Relaxed crystal structures

Sc6HfZr2 (Amm2), relaxed in PBEsol:
{"group": "Amm2", "cell": {"a": 5.067, "b": 9.669, "c": 16.869}, "sites": [["Sc", "2a", 0, 0, 0.1111], ["Zr", "2a", 0, 0, 0.4378], ["Sc", "2a", 0, 0, 0.7716], ["Sc", "4d", 0, 0.3353, 0.1098], ["Sc", "4d", 0, 0.3276, 0.4404], ["Zr", "4d", 0, 0.3345, 0.7741], ["Sc", "2b", 0.5, 0, 0.8827], ["Sc", "2b", 0.5, 0, 0.5524], ["Zr", "2b", 0.5, 0, 0.22], ["Sc", "4e", 0.5, 0.3337, 0.8822], ["Sc", "4e", 0.5, 0.3348, 0.5547], ["Hf", "4e", 0.5, 0.331, 0.221]]}

Sc6Hf2Zr (Amm2), relaxed in PBEsol:
{"group": "Amm2", "cell": {"a": 5.052, "b": 9.654, "c": 16.853}, "sites": [["Sc", "2a", 0, 0, 0.1115], ["Hf", "2a", 0, 0, 0.4378], ["Sc", "2a", 0, 0, 0.7716], ["Sc", "4d", 0, 0.3355, 0.1091], ["Sc", "4d", 0, 0.3271, 0.44], ["Zr", "4d", 0, 0.3366, 0.7737], ["Sc", "2b", 0.5, 0, 0.8822], ["Sc", "2b", 0.5, 0, 0.5518], ["Hf", "2b", 0.5, 0, 0.2194], ["Sc", "4e", 0.5, 0.3349, 0.8821], ["Sc", "4e", 0.5, 0.3345, 0.5547], ["Hf", "4e", 0.5, 0.3306, 0.2207]]}
